Relaxed surfaces of MgCa5Li8Si4N12 (C2/m)

Miller indices refer to the conventional cell with roughly a = 5.9 Å, b = 9.9 Å, c = 11.3 Å, beta = 93.5°. A slab's termination, or an adsorbate's site, needn't be the most stable one. Unless it was free, the lattice is the bulk crystal's, which may come from another functional.

A (10-1) slab (20 Ca, 32 Li, 4 Mg, 48 N and 16 Si atoms), relaxed in r2SCAN with the first 60 atoms held:
120
Lattice="9.8706 0 0 0 12.3938 0 0 0 24.7085" pbc="T T F"
Li 3.26 3.541 10.238
Li 6.611 3.541 10.238
Li 1.726 9.603 10.187
Li 8.145 9.603 10.187
Si 4.935 9.694 10.216
Si 0 3.617 10.32
N 3.483 10.567 10.666
N 6.388 10.567 10.666
N 1.412 4.537 10.759
N 8.459 4.537 10.759
N 4.935 8.001 10.789
N 0 1.901 10.914
Ca 1.755 0 11.016
Ca 4.935 0 11.016
Ca 8.116 0 11.016
Mg 0 6.197 11.016
Ca 3.178 6.197 11.016
Ca 6.692 6.197 11.016
N 0 10.492 11.118
N 4.935 4.392 11.242
N 1.412 7.857 11.272
N 8.459 7.857 11.272
N 3.483 1.827 11.365
N 6.388 1.827 11.365
Si 0 8.776 11.711
Si 4.935 2.699 11.815
Li 1.726 2.791 11.844
Li 8.145 2.791 11.844
Li 3.26 8.853 11.793
Li 6.611 8.853 11.793
Li 1.676 4.786 12.915
Li 8.195 4.786 12.915
Li 3.21 10.849 12.865
Li 6.661 10.849 12.865
Si 0 10.94 12.893
Si 4.935 4.863 12.998
N 1.453 11.813 13.344
N 8.418 11.813 13.344
N 3.523 5.782 13.436
N 6.347 5.782 13.436
N 0 9.247 13.466
N 4.935 3.147 13.591
Ca 0 1.246 13.693
Ca 3.181 1.246 13.693
Ca 6.69 1.246 13.693
Ca 1.757 7.443 13.693
Mg 4.935 7.443 13.693
Ca 8.114 7.443 13.693
N 4.935 11.738 13.795
N 0 5.638 13.92
N 3.523 9.103 13.95
N 6.347 9.103 13.95
N 1.453 3.073 14.042
N 8.418 3.073 14.042
Si 4.935 10.022 14.388
Si 0 3.945 14.493
Li 3.21 4.037 14.521
Li 6.661 4.037 14.521
Li 1.676 10.099 14.47
Li 8.195 10.099 14.47
Li 3.123 8.312 7.591
Li 6.748 8.312 7.591
Li 1.824 2.232 7.683
Li 8.047 2.232 7.683
Si 0 8.417 7.965
Si 4.935 2.32 8.055
N 1.46 9.301 8.058
N 8.411 9.301 8.058
Ca 0 11.2 8.085
N 3.514 3.245 8.159
N 6.356 3.245 8.159
Ca 1.744 5.007 8.277
Mg 4.935 4.96 8.337
Ca 8.126 5.007 8.277
N 0 6.767 8.35
Ca 3.215 11.167 8.29
Ca 6.656 11.167 8.29
N 4.935 0.656 8.428
N 4.935 9.236 8.442
N 0 3.132 8.549
N 3.522 6.595 8.64
N 6.349 6.595 8.64
N 1.452 0.555 8.71
N 8.419 0.555 8.71
Si 4.935 7.521 9.045
Si 0 1.439 9.14
Li 1.747 7.554 9.243
Li 8.123 7.554 9.243
Li 3.161 1.483 9.31
Li 6.71 1.483 9.31
Li 1.774 12.157 15.399
Li 8.096 12.157 15.399
Li 3.188 6.085 15.465
Li 6.683 6.085 15.465
Si 4.935 12.201 15.569
Si 0 6.118 15.663
N 3.483 0.69 15.998
N 6.387 0.69 15.998
N 1.414 7.045 16.068
N 8.457 7.045 16.068
N 4.935 10.507 16.16
N 0 0.589 16.28
N 0 4.403 16.266
Ca 1.721 2.472 16.418
Ca 8.15 2.472 16.418
N 4.935 6.872 16.359
Ca 3.191 8.633 16.431
Ca 6.68 8.633 16.431
Mg 0 8.679 16.371
N 1.421 10.395 16.549
N 8.45 10.395 16.549
Ca 4.935 2.44 16.624
N 3.475 4.339 16.651
N 6.395 4.339 16.651
Si 4.935 5.222 16.744
Si 0 11.319 16.654
Li 3.111 11.407 17.025
Li 6.759 11.407 17.025
Li 1.813 5.328 17.118
Li 8.058 5.328 17.118
